Relaxed structures from a DFT study of Co at the coincidence interface of Ru(0001) with N-terminated TiN(111)

They can include metastable forms and reference structures, such as a clean host or a free molecule. Learned potentials proposed many of the starting structures, and made any amorphous part.

A slab (CoN52Ru96Ti39, net moment 2.1 μB), relaxed in r2SCAN with the first 42 atoms held:
188
Lattice="10.8172 0 0 -5.4086 9.368 0 0 0 32.32" pbc="T T F"
Ti 9.144 0.447 12.426
Ti 2.055 4.119 12.426
Ti -0.004 6.265 12.419
Ti 2.906 6.959 12.419
Ti -2.037 8.423 12.426
Ti 0.85 9.132 12.419
Ti 4.148 1.972 12.506
Ti 7.049 2.635 12.461
Ti -0.861 3.333 12.506
Ti 4.997 4.84 12.461
Ti -2.885 5.514 12.461
Ti 5.874 7.683 12.506
Ti 1.251 1.207 12.551
N 6.66 4.33 13.327
N 5.814 1.442 13.391
N 8.689 2.129 13.389
N 3.739 3.672 13.389
N -1.234 5.041 13.391
N 4.582 6.506 13.391
N -3.267 7.187 13.389
N 2.965 0.698 13.546
N 0.834 2.946 13.546
N 1.654 5.78 13.539
N -0.399 7.939 13.539
N 2.498 8.637 13.539
N 5.362 9.345 13.546
Ru 1.289 4.349 15.199
Ru -1.455 8.971 15.199
Ru 3.919 9.037 15.199
Ru 2.671 1.917 15.264
Ru 5.382 1.933 15.306
Ru 8.087 2.047 15.318
Ru -0.074 2.081 15.264
Ru 3.969 4.234 15.318
Ru 6.66 4.33 15.319
Ru -1.444 4.422 15.306
Ru 2.573 6.64 15.287
Ru 5.222 6.634 15.306
Ru -2.895 6.707 15.318
Ru -0.114 6.713 15.287
Ru -4.252 8.99 15.264
Ru 1.293 9.004 15.287
Co 9.166 0.486 5.582
N 10.803 0.013 6.439
N 8.751 2.143 6.431
N 2.521 8.671 6.425
N 2.9 0.724 6.51
N 5.828 1.443 6.516
N 0.831 2.883 6.527
N 3.745 3.607 6.5
N 6.67 4.32 6.493
N -1.245 5.041 6.499
N 1.671 5.779 6.495
N 4.585 6.497 6.515
N -3.328 7.219 6.501
N -0.41 7.935 6.496
Ti 8.334 3.824 7.248
Ti 1.267 7.472 7.238
Ti 4.558 0.234 7.272
Ti 7.43 0.985 7.349
Ti 2.511 2.407 7.284
Ti 5.408 3.139 7.265
Ti 0.423 4.588 7.27
Ti 3.329 5.284 7.265
Ti 6.264 6 7.263
Ti -1.66 6.727 7.256
Ti -3.765 8.894 7.266
Ti -0.367 1.729 7.369
Ti 4.182 8.115 7.358
N 9.163 0.486 8.814
N 1.243 1.206 8.806
N 4.151 1.929 8.792
N 7.083 2.643 8.775
N -0.83 3.357 8.786
N 2.084 4.09 8.791
N 5.001 4.801 8.782
N -2.915 5.531 8.776
N 0.003 6.247 8.769
N 2.921 6.979 8.769
N 5.828 7.703 8.784
N -2.079 8.419 8.784
N 0.842 9.136 8.768
Ti 2.908 0.732 9.949
Ti 5.803 1.434 9.929
Ti 8.741 2.149 9.944
Ti 3.738 3.616 9.923
Ti 6.663 4.326 9.891
Ti -1.224 5.04 9.916
Ti 1.676 5.789 9.909
Ti 4.581 6.506 9.931
Ti -3.313 7.219 9.917
Ti -0.402 7.921 9.906
Ti 2.49 8.653 9.931
Ti 0.003 0.006 9.971
Ti 0.837 2.891 9.959
N 4.576 0.24 11.141
N 7.489 0.963 11.133
N 5.407 3.123 11.109
N 8.33 3.85 11.108
N 0.425 4.574 11.141
N 3.328 5.292 11.127
N 6.245 6.015 11.106
N -1.657 6.734 11.12
N 1.249 7.451 11.14
N 4.162 8.173 11.149
N -0.402 1.691 11.183
N 2.496 2.4 11.176
N -3.745 8.9 11.176
Ru -0.105 0.438 17.337
Ru 2.594 0.418 17.337
Ru 5.295 0.414 17.347
Ru 8.016 0.43 17.336
Ru 1.261 2.765 17.337
Ru -0.085 5.107 17.347
Ru 2.602 5.104 17.336
Ru -1.46 7.456 17.336
Ru 1.25 7.453 17.334
Ru 3.949 7.469 17.346
Ru -1.437 2.775 17.364
Ru 3.951 2.75 17.364
Ru 6.664 2.775 17.373
Ru -2.814 5.112 17.373
Ru 5.309 5.103 17.373
Ru -4.174 7.465 17.365
Ru -0.098 1.991 19.491
Ru 2.603 1.98 19.491
Ru 5.313 1.983 19.484
Ru 8.014 1.993 19.484
Ru -1.455 4.337 19.484
Ru 1.256 4.326 19.472
Ru 3.957 4.322 19.485
Ru 6.659 4.329 19.495
Ru -2.814 6.671 19.485
Ru -0.105 6.671 19.466
Ru 2.603 6.668 19.466
Ru 5.299 6.667 19.484
Ru -4.166 9.015 19.491
Ru -1.46 9.009 19.472
Ru 1.252 9.015 19.466
Ru 3.953 9.02 19.472
Ru -0.106 0.425 21.64
Ru 2.601 0.426 21.64
Ru 5.305 0.423 21.637
Ru 8.009 0.423 21.632
Ru -1.454 2.768 21.634
Ru 1.247 2.77 21.64
Ru 3.951 2.767 21.634
Ru 6.657 2.767 21.639
Ru -2.807 5.112 21.639
Ru -0.102 5.113 21.637
Ru 2.597 5.112 21.632
Ru 5.302 5.111 21.639
Ru -4.162 7.454 21.635
Ru -1.454 7.455 21.633
Ru 1.248 7.452 21.627
Ru 3.949 7.453 21.637
Ru -0.106 1.987 23.771
Ru 2.598 1.987 23.771
Ru 5.302 1.987 23.769
Ru 8.008 1.987 23.768
Ru -1.457 4.329 23.769
Ru 1.246 4.329 23.766
Ru 3.949 4.329 23.768
Ru 6.655 4.33 23.77
Ru -2.81 6.673 23.769
Ru -0.106 6.672 23.767
Ru 2.598 6.671 23.767
Ru 5.302 6.672 23.769
Ru -4.162 9.014 23.771
Ru -1.458 9.013 23.767
Ru 1.247 9.013 23.767
Ru 3.95 9.013 23.767
Ru -0.104 0.426 25.817
Ru 2.599 0.428 25.817
Ru 5.306 0.424 25.814
Ru 8.008 0.425 25.814
Ru -1.456 2.769 25.814
Ru 1.246 2.768 25.817
Ru 3.951 2.767 25.813
Ru 6.656 2.767 25.812
Ru -2.808 5.111 25.812
Ru -0.104 5.114 25.814
Ru 2.598 5.111 25.814
Ru 5.302 5.111 25.812
Ru -4.162 7.453 25.814
Ru -1.456 7.453 25.814
Ru 1.247 7.452 25.812
Ru 3.948 7.451 25.814

A slab (CoN52Ru95Ti39, net moment 2.8 μB), relaxed in r2SCAN with the first 42 atoms held:
187
Lattice="10.8172 0 0 -5.4086 9.368 0 0 0 32.32" pbc="T T F"
Ti 9.144 0.447 12.426
Ti 2.055 4.119 12.426
Ti -0.004 6.265 12.419
Ti 2.906 6.959 12.419
Ti -2.037 8.423 12.426
Ti 0.85 9.132 12.419
Ti 4.148 1.972 12.506
Ti 7.049 2.635 12.461
Ti -0.861 3.333 12.506
Ti 4.997 4.84 12.461
Ti -2.885 5.514 12.461
Ti 5.874 7.683 12.506
Ti 1.251 1.207 12.551
N 6.66 4.33 13.327
N 5.814 1.442 13.391
N 8.689 2.129 13.389
N 3.739 3.672 13.389
N -1.234 5.041 13.391
N 4.582 6.506 13.391
N -3.267 7.187 13.389
N 2.965 0.698 13.546
N 0.834 2.946 13.546
N 1.654 5.78 13.539
N -0.399 7.939 13.539
N 2.498 8.637 13.539
N 5.362 9.345 13.546
Ru 1.289 4.349 15.199
Ru -1.455 8.971 15.199
Ru 3.919 9.037 15.199
Ru 2.671 1.917 15.264
Ru 5.382 1.933 15.306
Ru 8.087 2.047 15.318
Ru -0.074 2.081 15.264
Ru 3.969 4.234 15.318
Ru 6.66 4.33 15.319
Ru -1.444 4.422 15.306
Ru 2.573 6.64 15.287
Ru 5.222 6.634 15.306
Ru -2.895 6.707 15.318
Ru -0.114 6.713 15.287
Ru -4.252 8.99 15.264
Ru 1.293 9.004 15.287
N 0.007 0.009 6.517
N 2.911 0.729 6.517
N 5.824 1.448 6.505
N 8.743 2.166 6.507
N 0.835 2.884 6.517
N 3.744 3.607 6.507
N 6.659 4.33 6.499
N -1.245 5.047 6.505
N 1.667 5.767 6.503
N 4.582 6.494 6.505
N -3.325 7.216 6.507
N -0.417 7.935 6.503
N 2.503 8.655 6.503
Ti 1.251 7.452 7.244
Ti 4.575 0.246 7.26
Ti 7.489 0.969 7.253
Ti -0.415 1.687 7.272
Ti 2.5 2.409 7.272
Ti 5.41 3.13 7.253
Ti 8.322 3.847 7.252
Ti 0.421 4.567 7.26
Ti 3.334 5.292 7.253
Ti 6.246 6.011 7.253
Ti -1.662 6.728 7.253
Ti 4.165 8.176 7.26
Ti -3.741 8.892 7.272
N 9.162 0.487 8.803
N 1.251 1.207 8.825
N 4.157 1.929 8.804
N 7.078 2.651 8.793
N -0.827 3.362 8.804
N 2.08 4.084 8.803
N 4.997 4.807 8.793
N -2.913 5.531 8.793
N 0.001 6.249 8.787
N 2.918 6.971 8.788
N 5.832 7.698 8.805
N -2.081 8.418 8.803
N 0.834 9.136 8.788
Ti 0.008 0.006 9.946
Ti 2.913 0.732 9.946
Ti 5.809 1.435 9.916
Ti 8.737 2.157 9.917
Ti 0.832 2.884 9.946
Ti 3.74 3.617 9.917
Ti 6.659 4.33 9.888
Ti -1.226 5.04 9.916
Ti 1.672 5.783 9.905
Ti 4.578 6.513 9.916
Ti -3.315 7.215 9.917
Ti -0.405 7.922 9.905
Ti 2.486 8.652 9.905
N 4.578 0.24 11.143
N 7.492 0.962 11.126
N 5.406 3.124 11.11
N 8.33 3.847 11.11
N 0.425 4.571 11.142
N 3.326 5.293 11.126
N 6.242 6.018 11.11
N -1.657 6.735 11.126
N 1.251 7.452 11.138
N 4.159 8.178 11.142
N -0.403 1.688 11.176
N 2.495 2.399 11.176
N -3.747 8.902 11.176
Ru -0.104 0.437 17.338
Ru 2.596 0.419 17.336
Ru 5.297 0.415 17.346
Ru 8.019 0.43 17.337
Ru 1.262 2.766 17.335
Ru -0.083 5.108 17.346
Ru 2.604 5.105 17.335
Ru -1.459 7.457 17.335
Ru 1.252 7.454 17.338
Ru 3.951 7.471 17.348
Ru -1.435 2.776 17.369
Ru 3.953 2.751 17.365
Ru 6.666 2.776 17.372
Ru -2.812 5.113 17.372
Ru 5.311 5.105 17.372
Ru -4.172 7.466 17.368
Ru -0.091 1.991 19.492
Ru 2.607 1.982 19.489
Ru 5.317 1.985 19.482
Ru 8.016 1.994 19.484
Ru -1.451 4.338 19.484
Ru 1.26 4.328 19.47
Ru 3.961 4.325 19.483
Ru 6.662 4.331 19.492
Ru -2.81 6.673 19.484
Ru -0.102 6.673 19.466
Ru 2.609 6.669 19.467
Ru 5.301 6.669 19.485
Ru -4.161 9.019 19.492
Ru -1.456 9.011 19.47
Ru 1.255 9.02 19.466
Ru 3.957 9.022 19.481
Ru -0.112 0.419 21.635
Ru 2.609 0.43 21.639
Ru 5.31 0.427 21.636
Ru 8.026 0.419 21.624
Ru -1.448 2.771 21.632
Ru 1.255 2.773 21.638
Ru 3.957 2.769 21.632
Ru 6.662 2.77 21.637
Ru -2.801 5.114 21.635
Ru -0.096 5.116 21.633
Ru 2.603 5.113 21.63
Ru 5.308 5.112 21.637
Ru -4.156 7.457 21.632
Ru -1.447 7.458 21.629
Ru 1.254 7.455 21.624
Ru 3.955 7.47 21.631
Co 3.958 9.017 23.745
Ru -0.104 1.982 23.764
Ru 2.608 1.992 23.771
Ru 5.308 1.991 23.768
Ru 8.023 1.982 23.761
Ru -1.45 4.331 23.764
Ru 1.254 4.333 23.766
Ru 3.957 4.33 23.767
Ru 6.663 4.333 23.77
Ru -2.803 6.676 23.763
Ru -0.097 6.676 23.762
Ru 2.609 6.684 23.759
Ru 5.306 6.685 23.761
Ru -4.164 9.016 23.764
Ru -1.451 9.016 23.766
Ru 1.265 9.014 23.759
Ru -0.113 0.419 25.792
Ru 2.605 0.431 25.811
Ru 5.319 0.427 25.808
Ru 8.032 0.419 25.79
Ru -1.449 2.779 25.796
Ru 1.254 2.769 25.811
Ru 3.96 2.771 25.815
Ru 6.667 2.767 25.806
Ru -2.794 5.118 25.809
Ru -0.102 5.122 25.811
Ru 2.608 5.118 25.808
Ru 5.309 5.117 25.807
Ru -1.447 7.449 25.811
Ru -4.149 7.453 25.797
Ru 1.249 7.452 25.795
Ru 3.957 7.475 25.788

A slab (CoN52Ru96Ti39, net moment 2.2 μB), relaxed in r2SCAN with the first 42 atoms held:
188
Lattice="10.8172 0 0 -5.4086 9.368 0 0 0 32.32" pbc="T T F"
Ti 9.144 0.447 12.426
Ti 2.055 4.119 12.426
Ti -0.004 6.265 12.419
Ti 2.906 6.959 12.419
Ti -2.037 8.423 12.426
Ti 0.85 9.132 12.419
Ti 4.148 1.972 12.506
Ti 7.049 2.635 12.461
Ti -0.861 3.333 12.506
Ti 4.997 4.84 12.461
Ti -2.885 5.514 12.461
Ti 5.874 7.683 12.506
Ti 1.251 1.207 12.551
N 6.66 4.33 13.327
N 5.814 1.442 13.391
N 8.689 2.129 13.389
N 3.739 3.672 13.389
N -1.234 5.041 13.391
N 4.582 6.506 13.391
N -3.267 7.187 13.389
N 2.965 0.698 13.546
N 0.834 2.946 13.546
N 1.654 5.78 13.539
N -0.399 7.939 13.539
N 2.498 8.637 13.539
N 5.362 9.345 13.546
Ru 1.289 4.349 15.199
Ru -1.455 8.971 15.199
Ru 3.919 9.037 15.199
Ru 2.671 1.917 15.264
Ru 5.382 1.933 15.306
Ru 8.087 2.047 15.318
Ru -0.074 2.081 15.264
Ru 3.969 4.234 15.318
Ru 6.66 4.33 15.319
Ru -1.444 4.422 15.306
Ru 2.573 6.64 15.287
Ru 5.222 6.634 15.306
Ru -2.895 6.707 15.318
Ru -0.114 6.713 15.287
Ru -4.252 8.99 15.264
Ru 1.293 9.004 15.287
N 0.007 0.008 6.517
N 2.911 0.729 6.517
N 5.824 1.448 6.505
N 8.743 2.166 6.507
N 0.835 2.884 6.517
N 3.744 3.607 6.507
N 6.659 4.33 6.499
N -1.245 5.047 6.505
N 1.667 5.767 6.503
N 4.581 6.494 6.505
N -3.325 7.216 6.507
N -0.417 7.935 6.503
N 2.502 8.655 6.503
Ti 1.251 7.452 7.243
Ti 4.575 0.246 7.26
Ti 7.489 0.969 7.253
Ti -0.415 1.687 7.272
Ti 2.5 2.409 7.272
Ti 5.41 3.131 7.252
Ti 8.322 3.848 7.252
Ti 0.421 4.567 7.26
Ti 3.334 5.292 7.253
Ti 6.245 6.011 7.252
Ti -1.662 6.728 7.253
Ti 4.165 8.176 7.26
Ti -3.741 8.892 7.272
N 9.162 0.487 8.803
N 1.251 1.207 8.825
N 4.157 1.929 8.804
N 7.078 2.651 8.793
N -0.827 3.363 8.804
N 2.08 4.084 8.803
N 4.997 4.807 8.793
N -2.913 5.531 8.793
N 0.001 6.249 8.787
N 2.918 6.972 8.787
N 5.832 7.698 8.804
N -2.081 8.418 8.803
N 0.834 9.137 8.788
Ti 0.008 0.006 9.946
Ti 2.912 0.731 9.946
Ti 5.809 1.436 9.916
Ti 8.737 2.157 9.917
Ti 0.832 2.884 9.946
Ti 3.739 3.617 9.917
Ti 6.659 4.33 9.888
Ti -1.226 5.04 9.916
Ti 1.672 5.783 9.905
Ti 4.578 6.513 9.916
Ti -3.315 7.215 9.917
Ti -0.405 7.922 9.904
Ti 2.486 8.652 9.905
N 4.577 0.24 11.143
N 7.492 0.962 11.126
N 5.406 3.124 11.11
N 8.33 3.847 11.11
N 0.425 4.571 11.142
N 3.326 5.293 11.126
N 6.242 6.018 11.11
N -1.657 6.735 11.126
N 1.251 7.452 11.138
N 4.159 8.178 11.142
N -0.404 1.688 11.176
N 2.495 2.399 11.176
N -3.747 8.902 11.176
Ru -0.106 0.438 17.335
Ru 2.594 0.418 17.336
Ru 5.295 0.414 17.346
Ru 8.017 0.429 17.338
Ru 1.261 2.766 17.337
Ru -0.085 5.106 17.347
Ru 2.602 5.104 17.335
Ru -1.46 7.456 17.336
Ru 1.251 7.452 17.334
Ru 3.948 7.469 17.347
Ru -1.436 2.776 17.366
Ru 3.952 2.751 17.365
Ru 6.664 2.775 17.375
Ru -2.814 5.112 17.372
Ru 5.309 5.102 17.373
Ru -4.173 7.465 17.364
Ru -0.098 1.992 19.492
Ru 2.604 1.98 19.489
Ru 5.315 1.984 19.485
Ru 8.016 1.993 19.488
Ru -1.455 4.335 19.485
Ru 1.256 4.326 19.472
Ru 3.959 4.322 19.484
Ru 6.66 4.328 19.495
Ru -2.813 6.673 19.483
Ru -0.105 6.672 19.464
Ru 2.604 6.67 19.466
Ru 5.3 6.667 19.482
Ru -4.164 9.015 19.489
Ru -1.459 9.009 19.47
Ru 1.253 9.017 19.468
Ru 3.953 9.021 19.472
Ru -0.103 0.426 21.633
Ru 2.604 0.424 21.638
Ru 5.306 0.423 21.63
Ru 8.011 0.423 21.646
Ru -1.453 2.769 21.647
Ru 1.249 2.772 21.64
Ru 3.952 2.768 21.634
Ru -2.805 5.114 21.632
Ru -0.099 5.114 21.637
Ru 2.598 5.112 21.63
Ru 5.303 5.111 21.638
Ru -4.159 7.456 21.632
Ru -1.454 7.457 21.63
Ru 1.25 7.452 21.627
Ru 3.95 7.454 21.636
Ru 6.659 2.768 21.651
Ru -0.097 1.983 23.762
Ru 2.6 1.987 23.766
Ru 5.298 1.983 23.759
Ru 8.01 1.987 23.786
Ru -1.456 4.338 23.76
Ru 1.248 4.33 23.764
Ru 3.952 4.329 23.766
Ru 6.658 4.339 23.761
Ru -2.808 6.676 23.777
Ru -0.105 6.674 23.763
Ru 2.599 6.672 23.765
Ru 5.305 6.673 23.765
Ru -4.159 9.014 23.779
Ru -1.457 9.014 23.775
Ru 1.242 9.011 23.758
Ru 3.96 9.011 23.757
Ru 8.01 0.335 25.841
Ru -0.104 0.428 25.824
Ru 2.602 0.431 25.819
Ru 5.307 0.425 25.822
Ru -1.377 2.815 25.84
Ru 1.233 2.772 25.816
Ru 3.967 2.771 25.813
Ru 6.58 2.815 25.84
Ru -2.807 5.113 25.819
Ru -0.108 5.101 25.814
Ru 2.6 5.113 25.804
Ru 5.307 5.097 25.812
Ru -4.162 7.452 25.815
Ru -1.452 7.453 25.817
Ru 1.259 7.464 25.811
Ru 3.939 7.463 25.813
Co 8.009 1.987 27.616

A slab (CoN52Ru96Ti39, net moment 2.3 μB), relaxed in r2SCAN with the first 42 atoms held:
188
Lattice="10.8172 0 0 -5.4086 9.368 0 0 0 32.32" pbc="T T F"
Ti 9.144 0.447 12.426
Ti 2.055 4.119 12.426
Ti -0.004 6.265 12.419
Ti 2.906 6.959 12.419
Ti -2.037 8.423 12.426
Ti 0.85 9.132 12.419
Ti 4.148 1.972 12.506
Ti 7.049 2.635 12.461
Ti -0.861 3.333 12.506
Ti 4.997 4.84 12.461
Ti -2.885 5.514 12.461
Ti 5.874 7.683 12.506
Ti 1.251 1.207 12.551
N 6.66 4.33 13.327
N 5.814 1.442 13.391
N 8.689 2.129 13.389
N 3.739 3.672 13.389
N -1.234 5.041 13.391
N 4.582 6.506 13.391
N -3.267 7.187 13.389
N 2.965 0.698 13.546
N 0.834 2.946 13.546
N 1.654 5.78 13.539
N -0.399 7.939 13.539
N 2.498 8.637 13.539
N 5.362 9.345 13.546
Ru 1.289 4.349 15.199
Ru -1.455 8.971 15.199
Ru 3.919 9.037 15.199
Ru 2.671 1.917 15.264
Ru 5.382 1.933 15.306
Ru 8.087 2.047 15.318
Ru -0.074 2.081 15.264
Ru 3.969 4.234 15.318
Ru 6.66 4.33 15.319
Ru -1.444 4.422 15.306
Ru 2.573 6.64 15.287
Ru 5.222 6.634 15.306
Ru -2.895 6.707 15.318
Ru -0.114 6.713 15.287
Ru -4.252 8.99 15.264
Ru 1.293 9.004 15.287
N 0.007 0.008 6.517
N 2.911 0.729 6.517
N 5.824 1.448 6.506
N 8.743 2.166 6.507
N 0.835 2.884 6.517
N 3.744 3.607 6.507
N 6.66 4.33 6.499
N -1.245 5.047 6.505
N 1.667 5.767 6.503
N 4.581 6.494 6.506
N -3.325 7.216 6.508
N -0.417 7.935 6.503
N 2.502 8.655 6.503
Ti 1.251 7.452 7.243
Ti 4.575 0.246 7.261
Ti 7.489 0.969 7.253
Ti -0.415 1.687 7.272
Ti 2.499 2.409 7.272
Ti 5.411 3.131 7.253
Ti 8.322 3.848 7.252
Ti 0.421 4.567 7.26
Ti 3.334 5.292 7.253
Ti 6.245 6.011 7.253
Ti -1.662 6.728 7.253
Ti 4.165 8.177 7.26
Ti -3.741 8.893 7.272
N 9.162 0.487 8.803
N 1.251 1.207 8.825
N 4.157 1.929 8.804
N 7.077 2.651 8.793
N -0.827 3.363 8.804
N 2.08 4.084 8.803
N 4.997 4.807 8.794
N -2.913 5.531 8.794
N 0.001 6.249 8.787
N 2.918 6.972 8.788
N 5.832 7.698 8.805
N -2.081 8.418 8.803
N 0.834 9.137 8.788
Ti 0.008 0.006 9.946
Ti 2.912 0.731 9.946
Ti 5.809 1.436 9.916
Ti 8.737 2.157 9.917
Ti 0.832 2.884 9.945
Ti 3.739 3.617 9.917
Ti 6.659 4.33 9.888
Ti -1.226 5.04 9.916
Ti 1.672 5.784 9.905
Ti 4.578 6.513 9.916
Ti -3.315 7.215 9.917
Ti -0.405 7.922 9.905
Ti 2.486 8.652 9.905
N 4.577 0.24 11.143
N 7.492 0.962 11.126
N 5.406 3.124 11.11
N 8.33 3.847 11.11
N 0.425 4.571 11.142
N 3.326 5.293 11.126
N 6.242 6.018 11.11
N -1.657 6.735 11.126
N 1.251 7.452 11.139
N 4.159 8.178 11.142
N -0.404 1.688 11.177
N 2.495 2.4 11.176
N -3.747 8.902 11.177
Ru -0.105 0.437 17.338
Ru 2.594 0.418 17.338
Ru 5.294 0.414 17.346
Ru 8.018 0.43 17.336
Ru 1.261 2.765 17.337
Ru -0.085 5.108 17.347
Ru 2.602 5.104 17.336
Ru -1.461 7.457 17.337
Ru 1.25 7.452 17.334
Ru 3.95 7.469 17.348
Ru 3.951 2.749 17.364
Ru -1.435 2.775 17.364
Ru 6.664 2.775 17.371
Ru -2.814 5.113 17.372
Ru 5.309 5.104 17.372
Ru -4.173 7.465 17.365
Ru -0.096 1.992 19.491
Ru 2.603 1.981 19.491
Ru 5.314 1.983 19.481
Ru 8.015 1.994 19.482
Ru -1.454 4.337 19.482
Ru 1.256 4.329 19.474
Ru 3.957 4.322 19.482
Ru 6.659 4.329 19.492
Ru -2.812 6.672 19.485
Ru -0.102 6.67 19.469
Ru 2.602 6.667 19.468
Ru 5.3 6.667 19.484
Ru -4.165 9.015 19.492
Ru -1.459 9.009 19.472
Ru 1.252 9.015 19.464
Ru 3.954 9.019 19.471
Ru -0.104 0.426 21.642
Ru 2.603 0.426 21.642
Ru 5.304 0.424 21.633
Ru 8.013 0.424 21.628
Ru -1.452 2.767 21.631
Ru 1.25 2.77 21.644
Ru 3.952 2.765 21.63
Ru 6.659 2.767 21.635
Ru -2.807 5.115 21.635
Ru -0.102 5.113 21.644
Ru 2.599 5.111 21.64
Ru 5.305 5.114 21.634
Ru -4.16 7.455 21.636
Ru -1.453 7.456 21.637
Ru 1.25 7.454 21.635
Ru 3.951 7.454 21.641
Ru -0.104 1.988 23.774
Ru 2.6 1.988 23.774
Ru 5.303 1.987 23.771
Ru 8.011 1.987 23.771
Ru -1.468 4.323 23.753
Ru 1.248 4.327 23.763
Ru 3.965 4.321 23.752
Ru 6.657 4.332 23.773
Ru -2.808 6.673 23.772
Ru -0.106 6.675 23.765
Ru 2.602 6.672 23.764
Ru 5.304 6.672 23.772
Ru -4.16 9.014 23.771
Ru -1.456 9.014 23.77
Ru 1.25 9.029 23.751
Ru 3.952 9.014 23.77
Ru -0.101 0.426 25.817
Ru 2.599 0.427 25.816
Ru 5.309 0.424 25.813
Ru 8.008 0.426 25.814
Ru -1.455 2.772 25.813
Ru 1.248 2.772 25.824
Ru 3.953 2.769 25.812
Ru 6.658 2.768 25.812
Ru -2.805 5.111 25.812
Ru -0.124 5.102 25.833
Ru 2.622 5.097 25.831
Ru 5.303 5.111 25.812
Ru -4.162 7.455 25.813
Ru -1.452 7.453 25.822
Ru 1.247 7.48 25.829
Ru 3.946 7.45 25.822
Co 1.257 5.901 27.742
